Relaxed structures from a DFT study of AlH(CH3)2Br adsorbed on Al-terminated γ-TiAl(110)

They can include metastable forms and reference structures, such as a clean host or a free molecule. Learned potentials proposed many of the starting structures, and made any amorphous part.

A slab (Al49BrC2H7Ti36), relaxed in rev-vdW-DF2 with the first 48 atoms held:
95
Lattice="12.1905 0 0 -4.0635 11.2331 0 0 0 27.5" pbc="T T F"
Al 0 1.404 6
Al 4.064 1.404 6
Al 8.127 1.404 6
Al 0 4.212 6
Al 4.064 4.212 6
Al 8.127 4.212 6
Al 0 7.021 6
Al 4.064 7.021 6
Al 8.127 7.021 6
Al 0 9.829 6
Al 4.064 9.829 6
Al 8.127 9.829 6
Ti 2.032 0 7.404
Ti 6.095 0 7.404
Ti 10.159 0 7.404
Ti 2.032 2.808 7.404
Ti 6.095 2.808 7.404
Ti 10.159 2.808 7.404
Ti -2.032 5.617 7.404
Ti 2.032 5.617 7.404
Ti 6.095 5.617 7.404
Ti -2.032 8.425 7.404
Ti 2.032 8.425 7.404
Ti 6.095 8.425 7.404
Al 0 1.404 8.808
Al 4.064 1.404 8.808
Al 8.127 1.404 8.808
Al 0 4.212 8.808
Al 4.064 4.212 8.808
Al 8.127 4.212 8.808
Al 0 7.021 8.808
Al 4.064 7.021 8.808
Al 8.127 7.021 8.808
Al 0 9.829 8.808
Al 4.064 9.829 8.808
Al 8.127 9.829 8.808
Ti 2.032 0 10.212
Ti 6.095 0 10.212
Ti 10.159 0 10.212
Ti 2.032 2.808 10.212
Ti 6.095 2.808 10.212
Ti 10.159 2.808 10.212
Ti -2.032 5.617 10.212
Ti 2.032 5.617 10.212
Ti 6.095 5.617 10.212
Ti -2.032 8.425 10.212
Ti 2.032 8.425 10.212
Ti 6.095 8.425 10.212
Al -0.009 1.398 11.644
Al 4.06 1.417 11.634
Al -0.003 4.208 11.625
Al 4.065 4.215 11.636
Al 8.129 4.202 11.631
Al -0.002 7.013 11.626
Al 4.065 7.029 11.636
Al 8.13 7.015 11.628
Al -0.008 9.831 11.623
Al 4.065 9.838 11.642
Al 8.14 9.834 11.624
Al 8.137 1.387 11.664
Ti 2.033 0.015 13.037
Ti 2.032 5.624 13.039
Ti 6.09 5.627 13.045
Ti 10.165 5.593 13.029
Ti -2.022 8.408 13.024
Ti 1.989 8.43 13.037
Ti 6.125 8.436 13.029
Ti 6.039 0.01 13.053
Ti 2.008 2.813 13.053
Ti 6.108 2.801 13.068
Ti 10.161 2.776 13.079
Ti 6.138 11.218 13.17
Al 0.004 4.228 14.344
Al 8.137 4.23 14.339
Al 4.059 7.048 14.345
Al 8.153 7.015 14.35
Al 3.974 9.819 14.327
H 6.42 9.774 14.341
Al 4.04 1.418 14.382
Al 4.059 4.22 14.363
Al -0.012 7.014 14.351
Al -0.022 9.83 14.362
Al 8.286 9.802 14.391
Al 0.094 1.405 14.526
Al 8.016 1.396 14.545
Al 9.95 0.421 15.984
H 7.378 2.132 16.564
C 8.229 1.458 16.773
Br -0.308 1.741 17.041
H 5.1 9.427 17.106
H 6.872 9.524 17.112
C 5.951 10.118 17.235
H 7.815 0.636 17.376
H 8.89 2.078 17.406
H 5.933 10.489 18.273

A slab (Al49BrC2H7Ti36), relaxed in rev-vdW-DF2 with the first 48 atoms held:
95
Lattice="12.1905 0 0 -4.0635 11.2331 0 0 0 27.5" pbc="T T F"
Al 0 1.404 6
Al 4.064 1.404 6
Al 8.127 1.404 6
Al 0 4.212 6
Al 4.064 4.212 6
Al 8.127 4.212 6
Al 0 7.021 6
Al 4.064 7.021 6
Al 8.127 7.021 6
Al 0 9.829 6
Al 4.064 9.829 6
Al 8.127 9.829 6
Ti 2.032 0 7.404
Ti 6.095 0 7.404
Ti 10.159 0 7.404
Ti 2.032 2.808 7.404
Ti 6.095 2.808 7.404
Ti 10.159 2.808 7.404
Ti -2.032 5.617 7.404
Ti 2.032 5.617 7.404
Ti 6.095 5.617 7.404
Ti -2.032 8.425 7.404
Ti 2.032 8.425 7.404
Ti 6.095 8.425 7.404
Al 0 1.404 8.808
Al 4.064 1.404 8.808
Al 8.127 1.404 8.808
Al 0 4.212 8.808
Al 4.064 4.212 8.808
Al 8.127 4.212 8.808
Al 0 7.021 8.808
Al 4.064 7.021 8.808
Al 8.127 7.021 8.808
Al 0 9.829 8.808
Al 4.064 9.829 8.808
Al 8.127 9.829 8.808
Ti 2.032 0 10.212
Ti 6.095 0 10.212
Ti 10.159 0 10.212
Ti 2.032 2.808 10.212
Ti 6.095 2.808 10.212
Ti 10.159 2.808 10.212
Ti -2.032 5.617 10.212
Ti 2.032 5.617 10.212
Ti 6.095 5.617 10.212
Ti -2.032 8.425 10.212
Ti 2.032 8.425 10.212
Ti 6.095 8.425 10.212
Al -0.003 1.408 11.638
Al 4.072 1.418 11.629
Al 8.12 1.4 11.626
Al -0.006 4.199 11.636
Al 8.117 4.218 11.643
Al -0.009 7.019 11.623
Al 4.065 7.012 11.642
Al 8.14 7.015 11.624
Al 0 9.839 11.625
Al 4.062 9.818 11.636
Al 8.13 9.837 11.629
Al 4.079 4.232 11.664
Ti 2.037 0.02 13.033
Ti 6.098 0.003 13.035
Ti 10.159 5.6 13.037
Ti -2.023 8.445 13.026
Ti 1.985 8.419 13.037
Ti 6.13 8.413 13.028
Ti 6.088 11.219 13.044
Ti 2.053 2.823 13.069
Ti 6.109 2.836 13.076
Ti 10.116 2.801 13.053
Ti 1.974 5.606 13.053
Ti 6.141 5.633 13.173
Al 4.08 1.393 14.338
Al 3.975 7.034 14.327
H 6.424 7.078 14.341
Al -0.008 9.838 14.349
Al 4.056 9.794 14.342
Al -0.008 1.41 14.356
Al 8.127 1.372 14.352
Al -0.029 4.196 14.38
Al -0.024 7.019 14.363
Al 8.287 7.047 14.39
Al 8.154 9.843 14.354
Al 3.959 4.226 14.548
Al 8.219 4.209 14.529
Al 5.893 5.203 15.986
H 3.339 3.464 16.573
C 4.173 4.16 16.774
Br 7.825 3.882 17.044
H 6.881 7.324 17.124
H 5.111 7.434 17.107
C 5.955 6.736 17.241
H 4.847 3.563 17.416
H 3.742 4.981 17.367
H 5.929 6.365 18.279

A slab (Al49BrC2H7Ti36), relaxed in rev-vdW-DF2 with the first 48 atoms held:
95
Lattice="12.1905 0 0 -4.0635 11.2331 0 0 0 27.5" pbc="T T F"
Al 0 1.404 6
Al 4.064 1.404 6
Al 8.127 1.404 6
Al 0 4.212 6
Al 4.064 4.212 6
Al 8.127 4.212 6
Al 0 7.021 6
Al 4.064 7.021 6
Al 8.127 7.021 6
Al 0 9.829 6
Al 4.064 9.829 6
Al 8.127 9.829 6
Ti 2.032 0 7.404
Ti 6.095 0 7.404
Ti 10.159 0 7.404
Ti 2.032 2.808 7.404
Ti 6.095 2.808 7.404
Ti 10.159 2.808 7.404
Ti -2.032 5.617 7.404
Ti 2.032 5.617 7.404
Ti 6.095 5.617 7.404
Ti -2.032 8.425 7.404
Ti 2.032 8.425 7.404
Ti 6.095 8.425 7.404
Al 0 1.404 8.808
Al 4.064 1.404 8.808
Al 8.127 1.404 8.808
Al 0 4.212 8.808
Al 4.064 4.212 8.808
Al 8.127 4.212 8.808
Al 0 7.021 8.808
Al 4.064 7.021 8.808
Al 8.127 7.021 8.808
Al 0 9.829 8.808
Al 4.064 9.829 8.808
Al 8.127 9.829 8.808
Ti 2.032 0 10.212
Ti 6.095 0 10.212
Ti 10.159 0 10.212
Ti 2.032 2.808 10.212
Ti 6.095 2.808 10.212
Ti 10.159 2.808 10.212
Ti -2.032 5.617 10.212
Ti 2.032 5.617 10.212
Ti 6.095 5.617 10.212
Ti -2.032 8.425 10.212
Ti 2.032 8.425 10.212
Ti 6.095 8.425 10.212
Al -0.002 1.399 11.638
Al 4.062 1.392 11.637
Al 8.13 1.416 11.627
Al 0.003 4.218 11.639
Al 4.06 4.2 11.625
Al 8.127 4.223 11.637
Al 0.008 7.026 11.646
Al 4.063 7.016 11.626
Al 8.12 7.025 11.646
Al 0.006 9.823 11.646
Al 4.065 9.834 11.624
Al 8.12 9.823 11.646
Ti 10.136 0.003 13.044
Ti 2.024 2.794 13.043
Ti 6.093 2.808 13.033
Ti 10.168 2.823 13.044
Ti 2.061 5.615 13.046
Ti 6.061 5.616 13.043
Ti 2.06 11.232 13.043
Ti -2.028 5.633 13.067
Ti -2.032 8.424 13.084
Ti 2.091 8.424 13.059
Ti 6.043 8.425 13.053
Ti -2.035 11.214 13.069
Al 8.129 1.432 14.348
Al 4.059 4.181 14.349
Al -0.013 1.397 14.37
Al 4.074 1.389 14.363
Al 0.015 4.22 14.369
Al 8.114 4.226 14.361
Al 0.046 7.027 14.379
Al 8.079 7.024 14.381
Al 0.047 9.823 14.383
Al 8.077 9.821 14.386
Al 4.063 6.999 14.527
Al 4.062 9.855 14.534
H 4.121 9.927 16.259
Br 4.158 6.878 17.104
H 1.155 8.812 17.083
Al 3.617 9.218 17.726
H 1.341 10.425 17.813
C 1.667 9.374 17.881
H 5.964 9.626 18.716
H 1.306 8.979 18.845
C 4.932 9.787 19.063
H 4.821 10.859 19.292
H 4.809 9.236 20.009

A slab (Al49BrC2H7Ti36), relaxed in rev-vdW-DF2 with the first 48 atoms held:
95
Lattice="12.1905 0 0 -4.0635 11.2331 0 0 0 27.5" pbc="T T F"
Al 0 1.404 6
Al 4.064 1.404 6
Al 8.127 1.404 6
Al 0 4.212 6
Al 4.064 4.212 6
Al 8.127 4.212 6
Al 0 7.021 6
Al 4.064 7.021 6
Al 8.127 7.021 6
Al 0 9.829 6
Al 4.064 9.829 6
Al 8.127 9.829 6
Ti 2.032 0 7.404
Ti 6.095 0 7.404
Ti 10.159 0 7.404
Ti 2.032 2.808 7.404
Ti 6.095 2.808 7.404
Ti 10.159 2.808 7.404
Ti -2.032 5.617 7.404
Ti 2.032 5.617 7.404
Ti 6.095 5.617 7.404
Ti -2.032 8.425 7.404
Ti 2.032 8.425 7.404
Ti 6.095 8.425 7.404
Al 0 1.404 8.808
Al 4.064 1.404 8.808
Al 8.127 1.404 8.808
Al 0 4.212 8.808
Al 4.064 4.212 8.808
Al 8.127 4.212 8.808
Al 0 7.021 8.808
Al 4.064 7.021 8.808
Al 8.127 7.021 8.808
Al 0 9.829 8.808
Al 4.064 9.829 8.808
Al 8.127 9.829 8.808
Ti 2.032 0 10.212
Ti 6.095 0 10.212
Ti 10.159 0 10.212
Ti 2.032 2.808 10.212
Ti 6.095 2.808 10.212
Ti 10.159 2.808 10.212
Ti -2.032 5.617 10.212
Ti 2.032 5.617 10.212
Ti 6.095 5.617 10.212
Ti -2.032 8.425 10.212
Ti 2.032 8.425 10.212
Ti 6.095 8.425 10.212
Al 0.018 1.417 11.6
Al 0.009 4.247 11.608
Al 4.064 4.204 11.636
Al 8.118 4.181 11.637
Al 4.063 7.022 11.636
Al 8.099 6.988 11.607
Al 0.006 7.064 11.642
Al 8.111 9.823 11.596
Al 4.075 1.384 11.688
Al 8.115 1.399 11.654
Al 0.009 9.824 11.652
Al 4.065 9.839 11.656
Ti 10.234 0.025 12.996
Ti 10.252 2.845 12.995
Ti 1.998 2.857 13.024
Ti 10.143 5.631 13.008
Ti 2.005 5.673 13.005
Ti -2.171 8.402 13.001
Ti 6.107 8.397 13.015
Ti -2.092 11.195 13.03
Ti 6.112 5.526 13.056
Ti 6.075 2.757 13.166
Ti 2.057 11.188 13.232
Ti 2.133 8.48 13.266
Al 0.009 1.427 14.348
Al 8.395 1.444 14.307
Al 3.969 4.243 14.344
Al 8.191 4.19 14.346
Al 0.01 4.28 14.349
Al 4.193 6.981 14.335
Al -0.092 7.053 14.314
Al -0.221 9.774 14.323
Al 8.099 6.98 14.35
Al 8.084 9.815 14.36
Al 3.638 1.391 14.511
Al 4.407 9.899 14.548
H 2.538 7.849 14.996
Br 5.792 1.387 15.78
Al 2.164 9.509 15.763
H 5.25 9.812 16.628
C 4.149 9.744 16.715
H 3.986 8.819 17.295
H 0.066 9.656 17.327
H 3.859 10.607 17.336
C 1.13 9.393 17.446
H 1.162 8.352 17.812
H 1.548 10.041 18.232

A slab (Al49BrC2H7Ti36), relaxed in rev-vdW-DF2 with the first 48 atoms held:
95
Lattice="12.1905 0 0 -4.0635 11.2331 0 0 0 27.5" pbc="T T F"
Al 0 1.404 6
Al 4.064 1.404 6
Al 8.127 1.404 6
Al 0 4.212 6
Al 4.064 4.212 6
Al 8.127 4.212 6
Al 0 7.021 6
Al 4.064 7.021 6
Al 8.127 7.021 6
Al 0 9.829 6
Al 4.064 9.829 6
Al 8.127 9.829 6
Ti 2.032 0 7.404
Ti 6.095 0 7.404
Ti 10.159 0 7.404
Ti 2.032 2.808 7.404
Ti 6.095 2.808 7.404
Ti 10.159 2.808 7.404
Ti -2.032 5.617 7.404
Ti 2.032 5.617 7.404
Ti 6.095 5.617 7.404
Ti -2.032 8.425 7.404
Ti 2.032 8.425 7.404
Ti 6.095 8.425 7.404
Al 0 1.404 8.808
Al 4.064 1.404 8.808
Al 8.127 1.404 8.808
Al 0 4.212 8.808
Al 4.064 4.212 8.808
Al 8.127 4.212 8.808
Al 0 7.021 8.808
Al 4.064 7.021 8.808
Al 8.127 7.021 8.808
Al 0 9.829 8.808
Al 4.064 9.829 8.808
Al 8.127 9.829 8.808
Ti 2.032 0 10.212
Ti 6.095 0 10.212
Ti 10.159 0 10.212
Ti 2.032 2.808 10.212
Ti 6.095 2.808 10.212
Ti 10.159 2.808 10.212
Ti -2.032 5.617 10.212
Ti 2.032 5.617 10.212
Ti 6.095 5.617 10.212
Ti -2.032 8.425 10.212
Ti 2.032 8.425 10.212
Ti 6.095 8.425 10.212
Al 4.069 1.398 11.628
Al 8.118 1.396 11.637
Al -0.002 4.192 11.649
Al 4.067 4.217 11.622
Al 8.125 4.219 11.624
Al -0.005 7.008 11.628
Al 4.065 7.024 11.63
Al 8.131 7.031 11.637
Al 0.002 9.833 11.628
Al 4.059 9.835 11.633
Al 8.13 9.841 11.643
Al 0.001 1.415 11.661
Ti 6.09 2.818 12.997
Ti -2.027 5.605 13.047
Ti 2.026 5.6 13.036
Ti 6.097 5.641 13.032
Ti 2.016 8.409 12.998
Ti 2.061 0.02 13.068
Ti 6.085 0.008 13.104
Ti 10.142 0.018 13.072
Ti 2.124 2.79 13.093
Ti 10.072 2.792 13.099
Ti -2.018 8.433 13.05
Ti 6.097 8.446 13.059
H 6.009 1.444 14.289
Al 4.086 4.24 14.35
Al 8.1 4.238 14.345
Al 4.049 7.032 14.347
Al -0.004 9.81 14.344
Al 4.056 9.813 14.344
Al 0.007 1.419 14.373
Al 0.003 4.18 14.353
Al 0.011 7.007 14.357
Al 8.132 7.036 14.355
Al 8.137 9.853 14.363
Al 3.979 1.398 14.612
Al 8.203 1.392 14.589
Al 6.102 0.165 15.878
C 7.605 1.465 16.743
H 3.427 1.373 16.817
C 4.532 1.401 16.756
H 8.71 1.449 16.815
H 7.269 2.497 16.917
H 4.855 2.422 17.002
Br 2.113 9.546 17.362
H 4.792 0.754 17.619
H 7.337 0.872 17.641

A slab (Al49BrC2H7Ti36), relaxed in rev-vdW-DF2 with the first 48 atoms held:
95
Lattice="12.1905 0 0 -4.0635 11.2331 0 0 0 27.5" pbc="T T F"
Al 0 1.404 6
Al 4.064 1.404 6
Al 8.127 1.404 6
Al 0 4.212 6
Al 4.064 4.212 6
Al 8.127 4.212 6
Al 0 7.021 6
Al 4.064 7.021 6
Al 8.127 7.021 6
Al 0 9.829 6
Al 4.064 9.829 6
Al 8.127 9.829 6
Ti 2.032 0 7.404
Ti 6.095 0 7.404
Ti 10.159 0 7.404
Ti 2.032 2.808 7.404
Ti 6.095 2.808 7.404
Ti 10.159 2.808 7.404
Ti -2.032 5.617 7.404
Ti 2.032 5.617 7.404
Ti 6.095 5.617 7.404
Ti -2.032 8.425 7.404
Ti 2.032 8.425 7.404
Ti 6.095 8.425 7.404
Al 0 1.404 8.808
Al 4.064 1.404 8.808
Al 8.127 1.404 8.808
Al 0 4.212 8.808
Al 4.064 4.212 8.808
Al 8.127 4.212 8.808
Al 0 7.021 8.808
Al 4.064 7.021 8.808
Al 8.127 7.021 8.808
Al 0 9.829 8.808
Al 4.064 9.829 8.808
Al 8.127 9.829 8.808
Ti 2.032 0 10.212
Ti 6.095 0 10.212
Ti 10.159 0 10.212
Ti 2.032 2.808 10.212
Ti 6.095 2.808 10.212
Ti 10.159 2.808 10.212
Ti -2.032 5.617 10.212
Ti 2.032 5.617 10.212
Ti 6.095 5.617 10.212
Ti -2.032 8.425 10.212
Ti 2.032 8.425 10.212
Ti 6.095 8.425 10.212
Al 4.072 1.397 11.639
Al 8.123 1.398 11.629
Al -0.003 4.193 11.648
Al 4.067 4.215 11.625
Al 8.127 4.222 11.623
Al -0.005 7.011 11.629
Al 4.064 7.021 11.63
Al 8.132 7.033 11.637
Al 0.004 9.837 11.632
Al 4.059 9.833 11.63
Al 8.127 9.84 11.644
Al -0.003 1.415 11.66
Ti 6.104 2.819 12.998
Ti -2.024 5.613 13.045
Ti 2.023 5.598 13.038
Ti 6.098 5.639 13.032
Ti 2.019 8.41 12.998
Ti 2.046 0.02 13.072
Ti 6.108 0.011 13.106
Ti 10.129 0.018 13.068
Ti 2.112 2.788 13.096
Ti 10.071 2.796 13.092
Ti -2.017 8.44 13.053
Ti 6.092 8.442 13.056
H 6.199 1.447 14.289
Al 4.09 4.232 14.347
Al 8.109 4.246 14.346
Al 4.048 7.026 14.347
Al 0.003 9.819 14.342
Al 4.06 9.808 14.348
Al -0.009 1.419 14.375
Al -0.004 4.183 14.354
Al 0.011 7.011 14.359
Al 8.132 7.039 14.353
Al 8.126 9.852 14.364
Al 3.997 1.394 14.572
Al 8.219 1.399 14.62
Al 6.107 0.171 15.884
C 7.692 1.44 16.745
H 3.509 1.424 16.781
C 4.617 1.429 16.765
H 8.792 1.382 16.85
H 4.951 2.458 16.954
H 7.384 2.473 16.962
Br 2.101 9.545 17.36
H 7.375 0.818 17.607
H 4.834 0.832 17.673
